Relaxed structures from a DFT study of interstitial H in amorphous In-Ga-Zn oxide (In:Ga:Zn = 1:1:4)

They can include metastable forms and reference structures, such as a clean host or a free molecule. Learned potentials proposed many of the starting structures, and made any amorphous part.

A periodic cell (Ga12HIn12O84Zn48, charge +1), relaxed in HSE06:
157
Lattice="12.4251 0 0 0 12.4251 0 0 0 12.4251" pbc="T T T"
Zn 5.74 1.618 0.32
Zn 3.949 4.459 0.321
Zn 5.91 9.346 0.337
O 4.072 0.582 0.415
O 9.667 10.141 0.357
Zn 10.702 3.338 0.549
O 2.194 3.51 0.568
O 2.264 10.828 0.59
O 5.581 3.58 0.819
Zn 7.52 4.062 0.813
Ga 1.107 12.318 0.834
Ga 10.624 8.613 0.913
O 11.21 5.165 1.089
O 4.257 8.502 1.071
O 3.02 5.994 1.236
Zn 7.647 7.004 1.245
O 11.713 12.02 1.165
In 0.934 5.351 1.275
O 12.355 8.808 1.35
O 9.004 0.352 1.436
O 9.55 7.402 1.74
Zn 8.406 10.855 1.68
O 6.751 10.014 1.916
O 1.5 0.947 2.221
O 10.838 2.451 2.201
Ga 2.158 2.655 2.191
Zn 3.303 9.998 2.15
Ga 10.638 0.653 2.27
O 6.191 1.315 2.308
Zn 4.39 0.574 2.414
O 8.102 4.49 2.607
O 6.322 6.89 2.711
In 4.131 7.081 2.657
Zn 5.56 3.167 2.812
Zn 10.794 6.159 2.758
O 3.73 2.406 3.046
O 0.382 6.509 3.034
Zn 7.767 0.622 3.112
O 1.079 3.855 3.079
Zn 9.418 3.369 3.345
O 2.691 8.603 3.318
Zn 6.653 8.759 3.307
O 3.716 11.5 3.349
In 0.574 8.606 3.439
O 8.857 11.365 3.526
O 0.653 10.698 3.668
Zn 1.829 12.163 3.9
O 11.11 0.529 4.036
Zn 7.216 5.501 4.005
Zn 12.391 2.467 4.092
O 11.001 8.941 4.165
O 8.238 1.975 4.402
Zn 1.535 5.383 4.396
O 9.828 6.18 4.416
O 3.394 6.285 4.414
O 5.791 4.14 4.471
O 5.267 8.93 4.698
In 11.279 10.977 4.689
O 10.787 3.345 4.769
O 8.066 8.713 4.837
Zn 4.818 10.945 4.876
O 1.484 1.353 4.962
Zn 3.185 2.372 4.968
Ga 9.777 7.892 5.034
Ga 8.225 10.609 5.026
Zn 9.929 1.577 5.267
Zn 6.604 2.467 5.394
In 3.273 8.35 5.395
O 6.638 11.419 5.474
Zn 10.883 5.061 5.632
O 4.863 1.653 5.666
O 2.635 4.122 5.792
O 1.213 8.558 5.847
In 4.523 5.122 5.878
O 0.256 5.793 5.995
O 7.07 6.045 5.952
O 3.27 10.478 6.096
In 6.439 8 6.241
O 9.642 10.708 6.192
O 12.416 11.589 6.433
O 4.541 7.134 6.679
Zn 12.347 7.554 6.821
Zn 1.368 10.276 6.76
O 10.275 7.822 6.851
In 0.914 0.995 7.022
O 10.275 1.223 7.058
O 0.258 2.896 7.132
O 7.343 2.974 7.177
Zn 7.982 4.846 7.167
Zn 6.874 11.39 7.35
Zn 4.38 2.035 7.416
In 1.33 4.633 7.396
O 9.894 4.918 7.363
Zn 10.795 11.858 7.536
O 7.156 9.342 7.665
O 2.862 0.675 7.768
O 4.547 4.167 7.83
Zn 9.141 9.169 7.762
Zn 3.778 11.287 7.787
Zn 8.651 1.791 7.942
Zn 10.987 3.288 7.893
Zn 3.997 7.268 8.52
O 7.969 0.079 8.606
O 3.977 9.244 8.571
Zn 6.147 3.501 8.737
O 2.443 6.055 8.667
In 10.422 6.424 8.749
O 5.48 11.481 8.673
O 1.116 10.353 8.797
O 12.226 4.912 8.867
O 12.15 7.682 8.858
O 10.231 10.467 8.882
O 12.333 0.492 8.986
O 5.123 1.914 9.247
O 9.819 2.592 9.322
O 7.478 4.734 9.356
Zn 11.857 9.48 9.439
Zn 3.43 4.511 9.484
O 8.782 7.647 9.458
Zn 3.255 1.283 9.64
In 5.865 9.553 9.558
Zn 6.253 0.451 9.78
O 5.538 7.411 9.797
Zn 2.634 9.618 9.796
Ga 8.955 11.514 9.768
O 2.433 2.967 9.961
Zn 1.166 6.839 9.973
Ga 0.936 11.855 10.071
Zn 11.216 1.553 10.158
O 2.858 11.79 10.259
Zn 8.896 3.857 10.439
In 7.244 6.491 10.437
O 7.862 10.213 10.405
O 10.269 5.303 10.573
Ga 12.017 4.651 10.658
H 4.754 6.2 10.7
O 9.963 0.077 11.005
O 4.054 5.632 11.095
O 2.06 8.31 11.088
Ga 8.82 8.778 11.077
O 12.267 10.557 11.136
O 11.895 2.97 11.395
O 4.949 10.273 11.377
O 6.884 0.817 11.486
Zn 1.426 2.524 11.51
O 0.937 0.627 11.595
O 0.78 5.71 11.552
O 10.429 8.006 11.578
Ga 3.73 11.515 11.891
O 7.325 8.149 12.016
Ga 10.893 11.347 12.116
Zn 8.592 1.16 12.162
O 8.899 3.053 12.224
O 7.972 5.666 12.225
Zn 3.298 7.328 12.203
Zn 9.96 6.149 12.313
Zn 1.006 9.358 12.331

A periodic cell (Ga12HIn12O84Zn48, charge +1), relaxed in r2SCAN:
157
Lattice="12.4251 0 0 0 12.4251 0 0 0 12.4251" pbc="T T T"
Zn 5.764 1.59 0.341
Zn 3.926 4.406 0.327
Zn 5.907 9.421 0.333
O 4.075 0.586 0.413
O 9.729 10.18 0.473
Zn 10.735 3.319 0.568
O 2.172 3.491 0.578
O 2.271 10.825 0.569
Ga 10.576 8.587 0.849
Ga 1.132 12.334 0.83
O 5.579 3.533 0.861
Zn 7.524 3.977 0.917
O 4.272 8.493 1.028
O 11.18 5.168 1.074
O 11.735 12.073 1.149
O 2.996 5.985 1.208
In 0.917 5.371 1.286
Zn 7.643 7.038 1.305
O 12.341 8.688 1.269
O 9.004 0.379 1.49
O 9.529 7.371 1.739
Zn 8.447 10.85 1.733
O 6.787 9.995 1.919
Zn 3.315 9.989 2.11
O 1.515 0.929 2.248
O 10.885 2.475 2.236
Ga 2.15 2.647 2.211
Ga 10.662 0.67 2.279
O 6.195 1.273 2.343
Zn 4.377 0.55 2.408
O 8.175 4.509 2.643
In 4.097 7.076 2.625
O 6.289 6.893 2.721
Zn 5.535 3.12 2.832
Zn 10.758 6.12 2.76
O 3.723 2.374 3.074
O 1.082 3.848 3.114
O 0.355 6.479 3.075
Zn 7.776 0.594 3.159
O 2.683 8.607 3.288
Zn 6.633 8.767 3.33
O 3.712 11.474 3.333
Zn 9.473 3.388 3.389
In 0.552 8.593 3.389
O 0.627 10.695 3.611
O 8.912 11.351 3.574
Zn 7.148 5.496 3.929
Zn 1.833 12.124 3.92
O 11.138 0.554 4.053
Zn 12.407 2.43 4.103
O 10.973 8.932 4.091
O 8.26 1.977 4.429
Zn 1.558 5.359 4.424
O 3.39 6.273 4.401
O 5.804 4.091 4.468
O 9.856 6.132 4.459
O 5.274 8.983 4.723
In 11.251 10.967 4.663
O 10.818 3.333 4.817
O 8.066 8.687 4.843
Zn 4.83 10.996 4.879
O 1.499 1.326 4.974
Zn 3.195 2.34 4.995
Ga 9.798 7.877 5.014
Ga 8.224 10.583 5.059
Zn 9.943 1.56 5.298
Zn 6.6 2.399 5.373
In 3.273 8.389 5.379
O 6.66 11.503 5.418
Zn 11.032 5.059 5.629
O 4.88 1.622 5.713
O 2.675 4.088 5.823
O 1.213 8.593 5.823
In 4.548 5.145 5.867
O 6.993 6.045 5.866
O 0.353 5.791 6.052
O 3.241 10.56 6.055
O 9.657 10.697 6.206
In 6.429 8.025 6.295
O 12.397 11.588 6.424
Zn 8.161 4.798 6.643
O 4.517 7.16 6.668
Zn 12.393 7.572 6.824
O 10.361 7.82 6.804
Zn 1.362 10.297 6.763
In 0.897 0.992 7.03
O 10.299 1.236 7.096
O 7.435 3.043 7.132
O 0.275 2.913 7.155
O 9.909 4.889 7.327
Zn 6.874 11.49 7.305
Zn 4.33 2.102 7.434
In 1.416 4.61 7.486
Zn 10.786 11.843 7.548
O 7.187 9.468 7.583
O 2.859 0.735 7.791
O 4.577 4.217 7.841
Zn 9.164 9.121 7.761
Zn 3.758 11.336 7.767
Zn 10.995 3.273 7.905
Zn 8.66 1.785 7.974
Zn 4.019 7.292 8.536
O 3.957 9.303 8.5
O 7.987 0.076 8.637
Zn 6.205 3.515 8.599
O 5.474 11.556 8.63
In 10.463 6.425 8.719
O 2.504 6.053 8.759
O 1.121 10.374 8.794
O 12.208 4.921 8.877
O 12.202 7.698 8.868
O 10.245 10.46 8.882
O 12.318 0.502 9
H 7.702 5.482 9.08
O 5.175 1.974 9.246
O 8.796 7.615 9.188
O 9.777 2.634 9.351
Zn 11.859 9.489 9.438
O 5.712 7.5 9.49
In 5.882 9.607 9.476
Zn 3.596 4.599 9.618
O 7.316 4.79 9.648
Zn 3.287 1.334 9.667
Zn 6.255 0.475 9.788
Zn 2.64 9.608 9.769
Ga 8.947 11.445 9.795
O 2.501 3.051 9.969
Zn 1.184 6.86 9.996
Ga 0.952 11.871 10.075
Zn 11.178 1.549 10.16
O 2.883 11.833 10.229
O 7.851 10.123 10.4
Zn 8.911 3.866 10.547
O 10.239 5.306 10.585
Ga 11.999 4.671 10.678
Ga 8.63 8.482 10.832
O 9.954 0.056 11.014
In 6.355 6.295 11.008
O 2.127 8.301 11.083
O 12.294 10.548 11.142
O 4.367 5.602 11.222
O 4.963 10.293 11.339
O 11.889 2.968 11.387
O 6.895 0.777 11.504
Zn 1.435 2.547 11.475
O 10.257 7.959 11.536
O 0.97 0.651 11.588
O 0.787 5.717 11.555
Ga 3.735 11.526 11.864
O 7.175 8.067 11.999
Zn 3.399 7.25 12.12
Ga 10.912 11.329 12.127
Zn 8.605 1.119 12.186
O 8.906 3.022 12.287
O 7.84 5.608 12.332
Zn 9.849 6.114 12.324
Zn 1.042 9.325 12.327

A periodic cell (Ga12HIn12O84Zn48, charge +1), relaxed in HSE06:
157
Lattice="12.4251 0 0 0 12.4251 0 0 0 12.4251" pbc="T T T"
Zn 5.756 1.586 0.349
Zn 3.926 4.411 0.326
Zn 5.894 9.398 0.329
O 4.077 0.568 0.414
O 9.738 10.19 0.472
Zn 10.739 3.319 0.581
O 2.165 3.502 0.591
O 2.264 10.828 0.575
Ga 10.569 8.596 0.838
Ga 1.129 12.337 0.826
O 5.578 3.536 0.864
Zn 7.526 3.984 0.916
O 4.254 8.494 1.041
O 11.193 5.167 1.069
O 11.734 12.086 1.141
O 2.997 5.986 1.216
In 0.924 5.371 1.275
Zn 7.641 7.04 1.294
O 12.328 8.705 1.266
O 8.999 0.383 1.481
O 9.531 7.376 1.724
Zn 8.439 10.851 1.719
O 6.792 9.97 1.898
Zn 3.303 9.994 2.127
O 1.515 0.936 2.237
O 10.877 2.462 2.248
Ga 2.139 2.655 2.215
Ga 10.647 0.659 2.278
O 6.181 1.281 2.348
Zn 4.365 0.559 2.409
In 4.085 7.082 2.626
O 8.153 4.494 2.656
Zn 10.782 6.149 2.743
O 6.273 6.901 2.705
Zn 5.52 3.125 2.836
O 0.374 6.496 3.046
O 3.709 2.382 3.071
O 1.075 3.854 3.113
Zn 7.764 0.604 3.155
O 2.676 8.606 3.299
Zn 6.631 8.769 3.328
O 3.712 11.481 3.343
Zn 9.454 3.371 3.399
In 0.553 8.603 3.369
O 0.638 10.692 3.622
O 8.862 11.366 3.556
Zn 7.12 5.507 3.92
Zn 1.828 12.141 3.912
O 11.118 0.526 4.046
Zn 12.388 2.438 4.085
O 10.992 8.942 4.098
O 8.25 1.974 4.437
Zn 1.556 5.373 4.414
O 9.886 6.155 4.441
O 3.391 6.279 4.397
O 5.781 4.11 4.477
O 5.271 8.97 4.719
In 11.281 10.963 4.679
O 10.81 3.328 4.828
O 8.077 8.7 4.832
Zn 4.83 10.984 4.886
O 1.483 1.336 4.979
Zn 3.18 2.354 4.99
Ga 9.803 7.89 5.006
Ga 8.231 10.592 5.05
Zn 9.94 1.545 5.29
Zn 6.594 2.426 5.387
In 3.275 8.386 5.379
O 6.66 11.476 5.443
Zn 11.019 5.068 5.619
O 4.868 1.651 5.709
O 2.666 4.101 5.833
O 1.232 8.587 5.842
In 4.523 5.144 5.868
O 7.036 6.068 5.854
O 0.347 5.791 6.043
O 3.262 10.539 6.079
O 9.676 10.717 6.175
In 6.434 8.022 6.272
O 12.418 11.597 6.429
Zn 8.171 4.808 6.656
O 4.53 7.153 6.65
Zn 12.387 7.574 6.815
O 10.359 7.824 6.792
Zn 1.377 10.293 6.768
In 0.908 0.997 7.037
O 10.296 1.244 7.093
O 7.446 3.054 7.141
O 0.3 2.909 7.214
O 9.922 4.901 7.332
Zn 6.886 11.448 7.326
Zn 4.326 2.101 7.434
In 1.399 4.628 7.475
Zn 10.79 11.847 7.533
O 7.19 9.431 7.579
O 2.859 0.731 7.797
O 4.582 4.226 7.837
Zn 9.162 9.096 7.769
Zn 3.767 11.328 7.788
Zn 10.989 3.267 7.889
Zn 8.664 1.778 7.983
Zn 4.037 7.283 8.521
O 3.957 9.286 8.524
O 7.995 0.066 8.64
Zn 6.204 3.521 8.593
O 5.485 11.527 8.647
O 2.507 6.044 8.747
In 10.477 6.419 8.726
O 1.128 10.377 8.801
O 12.223 4.946 8.889
O 12.193 7.703 8.864
O 10.24 10.459 8.865
O 12.325 0.5 9.002
H 7.709 5.478 9.098
O 5.189 1.964 9.226
O 8.811 7.591 9.189
O 9.786 2.635 9.351
Zn 11.863 9.501 9.427
O 5.723 7.49 9.494
In 5.873 9.588 9.486
Zn 3.587 4.597 9.616
Zn 3.304 1.327 9.67
O 7.319 4.788 9.656
Zn 6.267 0.472 9.781
Zn 2.637 9.604 9.781
Ga 8.95 11.43 9.793
O 2.539 3.037 10.012
Zn 1.179 6.848 9.985
Ga 0.955 11.873 10.075
Zn 11.183 1.546 10.161
O 2.881 11.827 10.239
O 7.854 10.105 10.382
Zn 8.924 3.866 10.552
O 10.248 5.307 10.587
Ga 11.999 4.669 10.682
Ga 8.619 8.465 10.822
O 9.951 0.044 11.008
In 6.353 6.283 11.004
O 2.115 8.291 11.086
O 12.291 10.556 11.14
O 4.375 5.608 11.224
O 4.952 10.281 11.341
O 11.892 2.97 11.388
O 6.89 0.796 11.501
Zn 1.435 2.55 11.487
O 10.241 7.962 11.538
O 0.978 0.65 11.588
O 0.788 5.71 11.556
Ga 3.73 11.515 11.87
O 7.165 8.052 11.979
Zn 3.391 7.249 12.126
Ga 10.915 11.335 12.127
Zn 8.603 1.122 12.176
O 8.914 3.024 12.292
O 7.835 5.611 12.326
Zn 9.851 6.115 12.325
Zn 1.035 9.332 12.322

A periodic cell (Ga12HIn12O84Zn48, charge -1), relaxed in r2SCAN:
157
Lattice="12.4251 0 0 0 12.4251 0 0 0 12.4251" pbc="T T T"
O 7.265 5.98 0.064
Zn 4.019 4.602 0.177
Zn 5.974 9.449 0.179
O 3.869 0.938 0.323
Zn 5.661 1.795 0.329
Zn 10.749 3.413 0.566
O 2.138 3.716 0.708
O 9.971 10.224 0.676
O 2.339 10.944 0.704
Ga 10.8 8.631 0.756
Ga 1.172 0.03 0.87
Zn 7.484 4.167 0.899
O 3.183 6.287 0.888
O 5.548 3.712 0.954
O 11.435 5.199 0.99
In 1.114 5.681 1.03
O 0.135 8.608 1.241
O 11.77 12.286 1.183
O 4.391 8.802 1.255
O 9.748 7.263 1.438
O 8.89 0.26 1.506
O 7.284 9.127 1.546
Zn 7.747 7.175 1.642
Zn 8.457 10.673 1.708
O 10.609 2.5 2.187
Ga 10.537 0.714 2.291
Zn 4.13 0.763 2.324
O 1.648 1.007 2.284
O 6.014 1.347 2.276
Ga 2.016 2.823 2.343
Zn 3.456 10.124 2.317
In 4.192 7.093 2.614
O 8.137 4.618 2.655
Zn 10.96 6.093 2.67
Zn 5.471 3.223 2.866
O 0.547 6.51 2.955
O 6.311 6.928 2.998
Zn 7.518 0.536 3.094
O 3.636 2.547 3.147
Zn 9.317 3.353 3.416
O 0.9 3.769 3.396
In 0.682 8.6 3.392
O 2.823 8.607 3.419
Zn 6.613 8.95 3.405
O 3.779 11.662 3.449
O 7.804 11.056 3.451
O 0.718 10.707 3.602
O 11.027 8.95 3.925
O 10.695 0.261 4.03
O 3.5 5.746 3.981
Zn 1.858 12.169 3.959
Zn 7.164 5.446 4.106
O 8.146 1.883 4.343
Zn 1.608 5.369 4.333
O 9.951 6.197 4.271
O 5.879 3.918 4.593
In 11.371 10.88 4.725
Zn 0.065 2.676 4.759
O 10.635 3.255 4.893
Ga 9.852 7.914 4.91
O 8.12 8.652 4.925
O 5.464 9.24 4.927
Zn 3.176 2.314 5.035
O 1.506 1.254 5.096
Ga 8.039 10.581 5.204
Zn 4.838 11.743 5.155
Zn 9.763 1.447 5.303
In 3.44 8.81 5.436
Zn 6.603 2.264 5.499
Zn 10.84 5.074 5.58
O 4.797 1.348 5.681
In 4.54 5.065 5.778
O 1.308 8.682 5.819
O 6.726 11.783 5.757
O 2.669 4.019 5.881
O 0.289 5.746 5.933
O 6.99 5.919 6.019
O 9.661 10.712 6.1
O 3.214 10.813 6.166
O 4.347 7.122 6.325
In 6.459 7.901 6.432
O 12.372 11.575 6.482
O 10.539 7.839 6.633
Zn 0.094 7.554 6.745
O 0.172 2.836 6.872
Zn 1.328 10.285 6.927
In 0.932 0.932 7.141
O 10.163 1.184 7.117
O 7.316 2.793 7.285
Zn 7.845 4.746 7.316
O 9.805 4.833 7.271
In 1.329 4.571 7.382
Zn 4.382 1.976 7.45
Zn 9.325 9.163 7.616
O 7.321 9.505 7.556
Zn 6.918 11.489 7.586
Zn 10.753 11.841 7.599
Zn 10.855 3.154 7.727
O 4.64 3.977 7.771
O 2.853 0.69 7.906
Zn 3.815 11.33 7.932
Zn 8.573 1.642 8.185
Zn 3.971 7.171 8.244
In 10.572 6.334 8.534
O 3.934 9.142 8.465
O 2.49 5.97 8.618
O 5.934 7.266 8.577
O 12.152 4.719 8.742
O 12.313 7.621 8.782
Zn 6.145 3.253 8.929
O 9.125 7.716 8.944
O 1.019 10.325 8.878
O 10.307 10.47 8.923
O 5.476 11.306 8.861
O 12.337 0.529 9.045
O 7.968 12.392 8.953
O 5.107 1.673 9.304
O 9.821 2.617 9.365
Zn 3.561 4.432 9.423
O 7.372 4.654 9.436
In 5.975 9.301 9.405
Zn 11.746 9.281 9.693
Zn 2.639 9.631 9.712
Zn 3.228 1.313 9.769
Zn 1.34 6.92 9.929
O 2.359 3.005 9.952
Ga 8.968 11.246 9.966
Ga 0.934 11.847 10.126
Zn 6.117 0.146 10.204
Zn 11.168 1.543 10.218
O 2.864 11.691 10.308
Zn 8.863 3.911 10.441
In 6.314 6.256 10.41
O 10.295 5.333 10.536
Ga 12.037 4.588 10.551
O 7.924 9.848 10.557
Ga 8.778 8.112 10.708
O 4.532 5.262 10.853
O 9.926 0.048 11.107
O 2.199 8.368 11.087
O 5.477 8.138 11.154
O 0.795 5.734 11.35
O 10.679 8.221 11.318
O 12.355 10.624 11.257
O 11.912 2.969 11.418
O 6.915 1.3 11.455
O 1.05 0.713 11.601
Zn 1.489 2.632 11.617
O 5.362 11.017 11.667
H 7.998 6.414 11.971
Zn 3.788 7.688 12.039
Ga 3.734 11.702 11.988
Zn 10.338 6.298 12.17
Ga 10.977 11.434 12.211
Zn 8.58 1.275 12.298
O 8.889 3.249 12.285
Zn 1.212 9.446 12.36

A periodic cell (Ga12HIn12O84Zn48, charge -1), relaxed in HSE06:
157
Lattice="12.4251 0 0 0 12.4251 0 0 0 12.4251" pbc="T T T"
O 7.281 5.952 0.074
Zn 4.05 4.614 0.173
Zn 5.945 9.451 0.177
O 3.85 0.941 0.338
Zn 5.652 1.781 0.341
Zn 10.747 3.42 0.569
O 2.131 3.715 0.719
Ga 10.774 8.652 0.747
O 9.954 10.242 0.664
O 2.326 10.95 0.708
Ga 1.162 0.033 0.868
Zn 7.491 4.153 0.918
O 3.19 6.277 0.898
O 5.551 3.699 0.961
O 11.451 5.199 0.986
In 1.128 5.656 1.022
O 0.101 8.657 1.246
O 11.762 12.286 1.17
O 4.374 8.798 1.269
O 9.751 7.27 1.424
O 8.889 0.271 1.506
O 7.273 9.137 1.533
Zn 7.738 7.197 1.594
Zn 8.439 10.686 1.699
O 10.613 2.494 2.187
Ga 10.537 0.712 2.283
Zn 4.132 0.762 2.33
O 1.614 1.018 2.281
O 6.01 1.341 2.289
Ga 2.01 2.822 2.345
Zn 3.438 10.124 2.328
Zn 10.981 6.126 2.65
In 4.183 7.101 2.619
O 8.117 4.574 2.686
Zn 5.463 3.212 2.873
O 0.568 6.531 2.916
O 6.301 6.919 2.959
Zn 7.522 0.539 3.101
O 3.624 2.539 3.146
Zn 9.322 3.33 3.429
O 0.916 3.777 3.406
In 0.68 8.617 3.366
O 2.811 8.608 3.428
Zn 6.63 8.921 3.403
O 7.798 11.057 3.449
O 3.766 11.668 3.454
O 0.718 10.708 3.617
O 11.049 8.957 3.936
Zn 1.844 12.189 3.944
O 10.689 0.243 4.015
O 3.499 5.776 3.997
Zn 7.133 5.454 4.095
Zn 1.606 5.392 4.321
O 9.98 6.211 4.254
O 8.143 1.872 4.364
O 5.847 3.933 4.603
In 11.376 10.882 4.724
Zn 0.082 2.696 4.776
O 10.645 3.253 4.908
Ga 9.862 7.919 4.899
O 8.136 8.654 4.907
O 5.461 9.156 4.918
Zn 3.173 2.322 5.033
O 1.506 1.257 5.109
Ga 8.033 10.571 5.193
Zn 4.812 11.776 5.173
Zn 9.78 1.437 5.292
In 3.442 8.795 5.437
Zn 6.604 2.297 5.51
Zn 10.834 5.086 5.574
O 4.798 1.365 5.691
In 4.519 5.068 5.787
O 1.33 8.683 5.838
O 6.702 11.736 5.762
O 2.674 4.019 5.901
O 0.298 5.747 5.928
O 7.006 5.931 6.016
O 9.659 10.715 6.08
O 3.25 10.789 6.186
O 4.334 7.109 6.342
In 6.448 7.886 6.43
O 12.382 11.582 6.474
O 10.548 7.84 6.616
Zn 0.094 7.559 6.733
O 0.19 2.838 6.891
Zn 1.343 10.294 6.921
In 0.935 0.935 7.147
O 10.165 1.186 7.112
O 7.326 2.806 7.292
Zn 7.854 4.763 7.33
O 9.82 4.848 7.275
In 1.325 4.585 7.375
Zn 4.378 1.98 7.461
O 7.321 9.477 7.541
Zn 9.328 9.155 7.599
Zn 6.921 11.457 7.591
Zn 10.75 11.837 7.573
Zn 10.856 3.156 7.713
O 4.638 3.979 7.777
O 2.848 0.684 7.908
Zn 3.815 11.317 7.964
Zn 8.581 1.641 8.183
Zn 3.969 7.173 8.255
In 10.588 6.332 8.54
O 3.928 9.137 8.499
O 2.488 5.96 8.624
O 5.937 7.266 8.579
O 12.168 4.732 8.744
O 12.313 7.621 8.779
Zn 6.145 3.262 8.919
O 9.166 7.721 8.933
O 1.026 10.332 8.876
O 10.304 10.477 8.906
O 5.487 11.28 8.876
O 7.972 12.387 8.939
O 12.355 0.537 9.045
O 5.113 1.667 9.302
O 9.83 2.622 9.358
Zn 3.567 4.44 9.437
O 7.374 4.657 9.442
In 5.976 9.282 9.395
Zn 11.732 9.284 9.677
Zn 2.624 9.621 9.733
Zn 3.236 1.315 9.765
Zn 1.329 6.906 9.929
Ga 8.966 11.241 9.949
O 2.383 3.005 9.98
Ga 0.934 11.846 10.121
Zn 6.119 0.139 10.208
Zn 11.169 1.541 10.211
O 2.86 11.69 10.317
Zn 8.875 3.918 10.437
In 6.341 6.277 10.413
Ga 12.038 4.577 10.545
O 10.308 5.333 10.531
O 7.922 9.846 10.526
Ga 8.749 8.094 10.684
O 4.565 5.274 10.851
O 9.922 0.039 11.094
O 5.456 8.151 11.148
O 2.179 8.359 11.101
O 12.344 10.629 11.247
O 10.656 8.222 11.322
O 11.914 2.967 11.414
O 0.781 5.728 11.355
O 6.907 1.289 11.468
O 1.051 0.705 11.602
Zn 1.488 2.627 11.623
O 5.35 11.049 11.711
H 8.014 6.341 11.972
Zn 3.779 7.689 12.046
Ga 3.716 11.712 11.998
Zn 10.4 6.317 12.154
Ga 10.971 11.437 12.201
Zn 8.577 1.274 12.288
O 8.894 3.244 12.282
Zn 1.193 9.456 12.357

A periodic cell (Ga12HIn12O84Zn48, charge -1), relaxed in r2SCAN:
157
Lattice="12.4251 0 0 0 12.4251 0 0 0 12.4251" pbc="T T T"
Zn 3.988 4.478 0.202
Zn 5.754 1.634 0.353
Zn 6.058 9.325 0.406
O 4.083 0.599 0.453
Zn 10.717 3.347 0.547
O 2.243 3.512 0.549
O 2.298 10.817 0.61
O 9.751 10.232 0.676
O 5.584 3.59 0.835
Zn 7.499 4.153 0.819
Ga 1.157 12.332 0.842
Ga 10.535 8.594 0.925
O 11.242 5.159 1.041
O 4.355 8.478 1.036
H 7.581 8.632 0.963
O 3.04 6.011 1.101
In 0.968 5.372 1.236
O 11.754 12.123 1.155
O 12.332 8.689 1.265
Zn 7.626 7.057 1.425
O 8.96 0.374 1.479
O 9.616 7.253 1.759
Zn 8.271 10.822 1.765
Zn 3.463 9.999 2.123
O 1.544 0.953 2.24
O 10.809 2.479 2.207
Ga 2.212 2.661 2.179
O 6.47 10.307 2.167
Ga 10.613 0.67 2.269
O 6.214 1.33 2.339
Zn 4.446 0.539 2.458
O 8.075 4.532 2.632
In 4.123 7.023 2.594
Zn 5.588 3.182 2.82
Zn 10.853 6.079 2.767
O 6.278 6.906 2.885
O 0.415 6.482 3.04
O 3.766 2.399 3.07
O 1.086 3.828 3.061
Zn 7.757 0.581 3.175
O 2.729 8.611 3.257
Zn 9.406 3.411 3.356
In 0.579 8.605 3.364
Zn 6.554 8.824 3.412
O 3.716 11.491 3.394
O 0.632 10.705 3.595
O 8.906 11.343 3.582
Zn 1.835 12.138 3.904
O 11.136 0.566 4.033
O 10.98 8.927 4.035
Zn 12.397 2.438 4.057
Zn 7.215 5.518 4.087
O 3.366 6.174 4.297
O 8.253 1.989 4.41
Zn 1.538 5.333 4.396
O 9.834 6.13 4.409
O 5.824 4.088 4.497
In 11.234 10.966 4.619
O 10.81 3.355 4.762
O 8.066 8.689 4.851
O 5.306 9.006 4.919
Zn 4.859 11.003 4.94
O 1.495 1.331 4.964
Zn 3.2 2.332 4.976
Ga 9.777 7.88 4.957
Ga 8.201 10.566 5.07
Zn 9.939 1.601 5.274
In 3.275 8.398 5.329
Zn 6.607 2.418 5.409
O 6.686 11.556 5.466
O 4.868 1.585 5.681
Zn 10.899 5.059 5.658
O 2.634 4.068 5.802
In 4.516 5.098 5.845
O 1.206 8.598 5.778
O 0.292 5.761 6.017
O 6.994 6.009 6.019
O 3.25 10.533 6.139
O 9.679 10.7 6.182
O 12.413 11.587 6.392
O 4.328 7.083 6.575
In 6.351 7.914 6.599
O 10.399 7.819 6.731
Zn 12.385 7.561 6.767
Zn 1.362 10.289 6.765
In 0.923 0.979 7.024
O 10.299 1.254 7.067
O 0.27 2.89 7.16
O 7.353 2.948 7.184
Zn 7.932 4.856 7.245
Zn 4.344 2.026 7.42
O 9.861 4.882 7.361
Zn 6.894 11.463 7.359
In 1.376 4.609 7.452
Zn 10.8 11.874 7.493
O 7.26 9.511 7.619
Zn 9.242 9.176 7.684
O 2.863 0.667 7.81
O 4.549 4.103 7.826
Zn 3.81 11.273 7.837
Zn 10.99 3.28 7.905
Zn 8.663 1.796 7.974
Zn 3.96 7.228 8.466
O 8.007 0.096 8.655
Zn 6.146 3.386 8.745
O 2.459 6.014 8.743
In 10.464 6.42 8.702
O 4.016 9.202 8.655
O 5.509 11.44 8.714
O 5.891 7.29 8.768
O 1.131 10.367 8.806
O 10.32 10.53 8.848
O 12.186 4.902 8.871
O 12.219 7.698 8.851
O 12.364 0.512 9.006
O 8.945 7.759 9.119
O 5.133 1.824 9.249
O 9.825 2.603 9.357
O 7.404 4.66 9.424
Zn 11.862 9.485 9.434
Zn 3.588 4.569 9.565
In 5.972 9.467 9.569
Zn 3.267 1.284 9.681
Zn 2.65 9.649 9.818
Ga 9.05 11.524 9.784
Zn 6.27 0.369 9.85
O 2.52 3.02 9.98
Zn 1.197 6.882 9.995
Ga 0.951 11.858 10.099
Zn 11.23 1.553 10.178
O 2.893 11.768 10.284
Zn 8.875 3.889 10.442
In 6.492 6.213 10.495
O 7.987 10.278 10.505
O 10.234 5.34 10.605
Ga 11.98 4.686 10.68
Ga 8.614 8.55 10.756
O 10.013 0.103 11.065
O 4.457 5.682 11.057
O 6.787 8.176 11.15
O 2.146 8.304 11.107
O 12.276 10.546 11.17
O 11.914 2.981 11.395
O 6.916 0.923 11.492
Zn 1.449 2.556 11.486
O 0.809 5.713 11.518
O 5.072 10.329 11.455
O 1.005 0.652 11.596
O 10.161 8.032 11.597
Ga 3.795 11.511 11.922
Zn 3.532 7.298 12.059
Zn 8.62 1.206 12.207
O 8.888 3.132 12.25
Ga 10.891 11.319 12.189
O 7.754 5.843 12.278
Zn 9.807 6.145 12.34
Zn 1.058 9.328 12.352
